Relaxed structures from a DFT study of SiCl2F adsorbed on Si-terminated C49-TiSi2(021) (axes a < c < b)

They can include metastable forms and reference structures, such as a clean host or a free molecule. Learned potentials proposed many of the starting structures, and made any amorphous part.

A slab (Cl2FSi61Ti30), relaxed in rev-vdW-DF2 with the first 50 atoms held:
94
Lattice="11.7086 0 0 -1.6479 11.592 0 0 0 25" pbc="T T F"
Si 1.822 2.099 6
Si 10.859 4.418 6
Si 8.188 6.736 6
Si 5.517 9.055 6
Si 2.845 11.373 6
Si 8.806 2.053 6.371
Si 6.135 4.371 6.371
Si 3.464 6.689 6.371
Si 0.793 9.008 6.371
Si 9.83 11.326 6.371
Ti 7.108 0.096 7.026
Ti 4.437 2.414 7.026
Ti 1.766 4.732 7.026
Ti -0.906 7.051 7.026
Ti 8.132 9.369 7.026
Ti 11.299 2.226 7.299
Ti 8.627 4.544 7.299
Ti 5.956 6.863 7.299
Ti 3.285 9.181 7.299
Ti 0.614 11.499 7.299
Si 9.6 0.269 7.954
Si 6.929 2.587 7.954
Si 4.258 4.906 7.954
Si 1.586 7.224 7.954
Si -1.085 9.543 7.954
Si 4.876 0.222 8.325
Si 2.205 2.541 8.325
Si -0.466 4.859 8.325
Si 8.571 7.177 8.325
Si 5.9 9.496 8.325
Si 0.732 0.844 9.162
Si 9.77 3.162 9.162
Si 7.098 5.481 9.162
Si 4.427 7.799 9.162
Si 1.756 10.117 9.162
Si 7.717 0.797 9.533
Si 5.045 3.115 9.533
Si 2.374 5.434 9.533
Si -0.297 7.752 9.533
Si 8.74 10.07 9.533
Ti 3.347 1.158 10.188
Ti 0.676 3.477 10.188
Ti 9.713 5.795 10.188
Ti 7.042 8.114 10.188
Ti 4.371 10.432 10.188
Ti 10.209 0.97 10.46
Ti 7.538 3.289 10.46
Ti 4.866 5.607 10.46
Ti 2.195 7.926 10.46
Ti -0.476 10.244 10.46
Si 3.173 3.66 11.132
Si 0.5 5.973 11.132
Si 9.538 8.291 11.132
Si 6.872 10.612 11.132
Si 5.848 1.341 11.151
Si 1.14 1.32 11.506
Si 10.184 3.643 11.512
Si 7.516 5.958 11.512
Si 4.842 8.269 11.507
Si 2.138 10.558 11.482
Si 8.717 1.945 12.319
Si 6.042 4.267 12.319
Si 3.37 6.569 12.321
Si 0.685 8.884 12.328
Si 9.724 11.216 12.321
Si 3.914 1.846 12.849
Si 1.247 4.15 12.8
Si 10.292 6.462 12.804
Si 7.628 8.774 12.8
Si 4.972 11.09 12.849
Ti 11.253 2.17 13.328
Ti 8.582 4.492 13.339
Ti 5.907 6.81 13.328
Ti 3.237 9.096 13.309
Ti 0.536 11.44 13.309
Ti 6.485 2.075 13.606
Ti 3.787 4.362 13.619
Ti 1.117 6.685 13.613
Ti 10.156 9.002 13.613
Ti 7.48 11.319 13.619
Si 3.029 11.585 14.232
Si 2.079 2.464 14.36
Si -0.553 4.771 14.364
Si 8.496 7.079 14.364
Si 5.841 9.361 14.361
Si 8.913 2.147 14.631
Si 6.214 4.489 14.631
Si 3.543 6.784 14.636
Si 0.886 9.115 14.642
Si 9.912 11.418 14.636
Si 5.12 0.503 16.469
F 6.186 1.719 16.569
Cl 3.456 1.117 17.51
Cl 4.297 10.526 17.512

A slab (Cl2FSi61Ti30), relaxed in rev-vdW-DF2 with the first 50 atoms held:
94
Lattice="11.7086 0 0 -1.6479 11.592 0 0 0 25" pbc="T T F"
Si 1.822 2.099 6
Si 10.859 4.418 6
Si 8.188 6.736 6
Si 5.517 9.055 6
Si 2.845 11.373 6
Si 8.806 2.053 6.371
Si 6.135 4.371 6.371
Si 3.464 6.689 6.371
Si 0.793 9.008 6.371
Si 9.83 11.326 6.371
Ti 7.108 0.096 7.026
Ti 4.437 2.414 7.026
Ti 1.766 4.732 7.026
Ti -0.906 7.051 7.026
Ti 8.132 9.369 7.026
Ti 11.299 2.226 7.299
Ti 8.627 4.544 7.299
Ti 5.956 6.863 7.299
Ti 3.285 9.181 7.299
Ti 0.614 11.499 7.299
Si 9.6 0.269 7.954
Si 6.929 2.587 7.954
Si 4.258 4.906 7.954
Si 1.586 7.224 7.954
Si -1.085 9.543 7.954
Si 4.876 0.222 8.325
Si 2.205 2.541 8.325
Si -0.466 4.859 8.325
Si 8.571 7.177 8.325
Si 5.9 9.496 8.325
Si 0.732 0.844 9.162
Si 9.77 3.162 9.162
Si 7.098 5.481 9.162
Si 4.427 7.799 9.162
Si 1.756 10.117 9.162
Si 7.717 0.797 9.533
Si 5.045 3.115 9.533
Si 2.374 5.434 9.533
Si -0.297 7.752 9.533
Si 8.74 10.07 9.533
Ti 3.347 1.158 10.188
Ti 0.676 3.477 10.188
Ti 9.713 5.795 10.188
Ti 7.042 8.114 10.188
Ti 4.371 10.432 10.188
Ti 10.209 0.97 10.46
Ti 7.538 3.289 10.46
Ti 4.866 5.607 10.46
Ti 2.195 7.926 10.46
Ti -0.476 10.244 10.46
Si 5.843 1.337 11.132
Si 3.172 3.654 11.132
Si 0.506 5.975 11.132
Si 9.542 8.296 11.15
Si 6.867 10.615 11.132
Si 1.15 1.322 11.512
Si 10.184 3.632 11.507
Si 7.481 5.921 11.482
Si 4.834 8.276 11.507
Si 2.17 10.598 11.512
Si 8.712 1.932 12.321
Si 6.028 4.247 12.328
Si 3.358 6.579 12.321
Si 0.703 8.9 12.319
Si 9.736 11.223 12.319
Si 3.926 1.825 12.803
Si 1.262 4.137 12.8
Si 10.314 6.453 12.849
Si 7.608 8.802 12.849
Si 4.941 11.105 12.8
Ti 11.25 2.173 13.329
Ti 8.579 4.459 13.31
Ti 5.879 6.803 13.31
Ti 3.239 9.125 13.33
Ti 0.568 11.448 13.339
Ti 6.459 2.048 13.613
Ti 3.79 4.365 13.613
Ti 1.114 6.681 13.619
Ti 10.179 9.03 13.601
Ti 7.482 11.317 13.619
Si 8.376 6.952 14.233
Si 4.789 0.135 14.365
Si 2.131 2.442 14.364
Si -0.524 4.724 14.361
Si 5.774 9.42 14.361
Si 8.885 2.147 14.637
Si 6.228 4.478 14.643
Si 3.546 6.78 14.637
Si 0.894 9.101 14.632
Si 9.908 11.441 14.632
Si 8.798 7.448 16.479
F 9.845 8.673 16.613
Cl 9.628 5.872 17.508
Cl 7.11 8.021 17.505

A slab (Cl2FSi61Ti30), relaxed in rev-vdW-DF2 with the first 50 atoms held:
94
Lattice="11.7086 0 0 -1.6479 11.592 0 0 0 25" pbc="T T F"
Si 1.822 2.099 6
Si 10.859 4.418 6
Si 8.188 6.736 6
Si 5.517 9.055 6
Si 2.845 11.373 6
Si 8.806 2.053 6.371
Si 6.135 4.371 6.371
Si 3.464 6.689 6.371
Si 0.793 9.008 6.371
Si 9.83 11.326 6.371
Ti 7.108 0.096 7.026
Ti 4.437 2.414 7.026
Ti 1.766 4.732 7.026
Ti -0.906 7.051 7.026
Ti 8.132 9.369 7.026
Ti 11.299 2.226 7.299
Ti 8.627 4.544 7.299
Ti 5.956 6.863 7.299
Ti 3.285 9.181 7.299
Ti 0.614 11.499 7.299
Si 9.6 0.269 7.954
Si 6.929 2.587 7.954
Si 4.258 4.906 7.954
Si 1.586 7.224 7.954
Si -1.085 9.543 7.954
Si 4.876 0.222 8.325
Si 2.205 2.541 8.325
Si -0.466 4.859 8.325
Si 8.571 7.177 8.325
Si 5.9 9.496 8.325
Si 0.732 0.844 9.162
Si 9.77 3.162 9.162
Si 7.098 5.481 9.162
Si 4.427 7.799 9.162
Si 1.756 10.117 9.162
Si 7.717 0.797 9.533
Si 5.045 3.115 9.533
Si 2.374 5.434 9.533
Si -0.297 7.752 9.533
Si 8.74 10.07 9.533
Ti 3.347 1.158 10.188
Ti 0.676 3.477 10.188
Ti 9.713 5.795 10.188
Ti 7.042 8.114 10.188
Ti 4.371 10.432 10.188
Ti 10.209 0.97 10.46
Ti 7.538 3.289 10.46
Ti 4.866 5.607 10.46
Ti 2.195 7.926 10.46
Ti -0.476 10.244 10.46
Si 3.173 3.661 11.133
Si 0.501 5.973 11.132
Si 9.538 8.292 11.132
Si 6.873 10.611 11.132
Si 5.847 1.341 11.154
Si 1.14 1.32 11.506
Si 10.184 3.642 11.512
Si 7.516 5.958 11.512
Si 4.841 8.27 11.506
Si 2.138 10.558 11.482
Si 8.715 1.944 12.319
Si 6.041 4.266 12.317
Si 3.369 6.57 12.32
Si 0.685 8.884 12.326
Si 9.725 11.216 12.32
Si 1.248 4.146 12.807
Si 10.292 6.462 12.802
Si 7.625 8.774 12.805
Si 4.976 11.086 12.848
Si 3.91 1.852 12.854
Ti 11.253 2.168 13.33
Ti 8.582 4.492 13.339
Ti 5.906 6.811 13.327
Ti 3.235 9.096 13.308
Ti 0.537 11.44 13.306
Ti 6.484 2.077 13.608
Ti 3.789 4.364 13.619
Ti 1.116 6.684 13.613
Ti 10.156 9.002 13.613
Ti 7.481 11.319 13.62
Si 4.692 0.003 14.226
Si 2.085 2.462 14.375
Si -0.555 4.773 14.364
Si 8.498 7.078 14.365
Si 5.84 9.363 14.371
Si 8.912 2.146 14.63
Si 6.214 4.495 14.626
Si 3.542 6.787 14.636
Si 0.886 9.116 14.639
Si 9.914 11.417 14.635
Si 4.986 0.21 16.531
Cl 6.144 1.825 17.111
F 4.073 10.512 17.14
Cl 3.182 0.347 17.515

A slab (Cl2FSi61Ti30), relaxed in rev-vdW-DF2 with the first 50 atoms held:
94
Lattice="11.7086 0 0 -1.6479 11.592 0 0 0 25" pbc="T T F"
Si 1.822 2.099 6
Si 10.859 4.418 6
Si 8.188 6.736 6
Si 5.517 9.055 6
Si 2.845 11.373 6
Si 8.806 2.053 6.371
Si 6.135 4.371 6.371
Si 3.464 6.689 6.371
Si 0.793 9.008 6.371
Si 9.83 11.326 6.371
Ti 7.108 0.096 7.026
Ti 4.437 2.414 7.026
Ti 1.766 4.732 7.026
Ti -0.906 7.051 7.026
Ti 8.132 9.369 7.026
Ti 11.299 2.226 7.299
Ti 8.627 4.544 7.299
Ti 5.956 6.863 7.299
Ti 3.285 9.181 7.299
Ti 0.614 11.499 7.299
Si 9.6 0.269 7.954
Si 6.929 2.587 7.954
Si 4.258 4.906 7.954
Si 1.586 7.224 7.954
Si -1.085 9.543 7.954
Si 4.876 0.222 8.325
Si 2.205 2.541 8.325
Si -0.466 4.859 8.325
Si 8.571 7.177 8.325
Si 5.9 9.496 8.325
Si 0.732 0.844 9.162
Si 9.77 3.162 9.162
Si 7.098 5.481 9.162
Si 4.427 7.799 9.162
Si 1.756 10.117 9.162
Si 7.717 0.797 9.533
Si 5.045 3.115 9.533
Si 2.374 5.434 9.533
Si -0.297 7.752 9.533
Si 8.74 10.07 9.533
Ti 3.347 1.158 10.188
Ti 0.676 3.477 10.188
Ti 9.713 5.795 10.188
Ti 7.042 8.114 10.188
Ti 4.371 10.432 10.188
Ti 10.209 0.97 10.46
Ti 7.538 3.289 10.46
Ti 4.866 5.607 10.46
Ti 2.195 7.926 10.46
Ti -0.476 10.244 10.46
Si 5.843 1.337 11.132
Si 3.178 3.656 11.132
Si 9.538 8.299 11.132
Si 6.867 10.61 11.132
Si 0.505 5.977 11.154
Si 1.147 1.314 11.506
Si 10.152 3.603 11.482
Si 7.506 5.957 11.506
Si 4.841 8.28 11.512
Si 2.173 10.595 11.512
Si 8.699 1.929 12.327
Si 6.031 4.26 12.32
Si 3.374 6.582 12.317
Si 0.699 8.903 12.318
Si 9.735 11.206 12.32
Si 3.929 1.82 12.807
Si 10.275 6.487 12.847
Si 7.614 8.784 12.804
Si 4.949 11.099 12.802
Si 1.284 4.131 12.853
Ti 11.25 2.142 13.307
Ti 8.55 4.483 13.308
Ti 5.912 6.806 13.327
Ti 3.24 9.13 13.339
Ti 0.563 11.447 13.329
Ti 6.46 2.046 13.613
Ti 3.788 4.366 13.619
Ti 1.143 6.711 13.608
Ti 10.153 8.999 13.62
Ti 7.483 11.322 13.613
Si -0.656 4.648 14.226
Si 4.804 0.122 14.364
Si 2.144 2.411 14.374
Si 8.448 7.1 14.37
Si 5.812 9.41 14.364
Si 8.901 2.161 14.64
Si 6.221 4.462 14.636
Si 3.574 6.785 14.627
Si 0.871 9.125 14.63
Si 9.908 11.422 14.635
Si -0.491 4.971 16.531
F 9.829 5.503 17.134
Cl 0.928 6.359 17.122
Cl -0.085 3.207 17.514
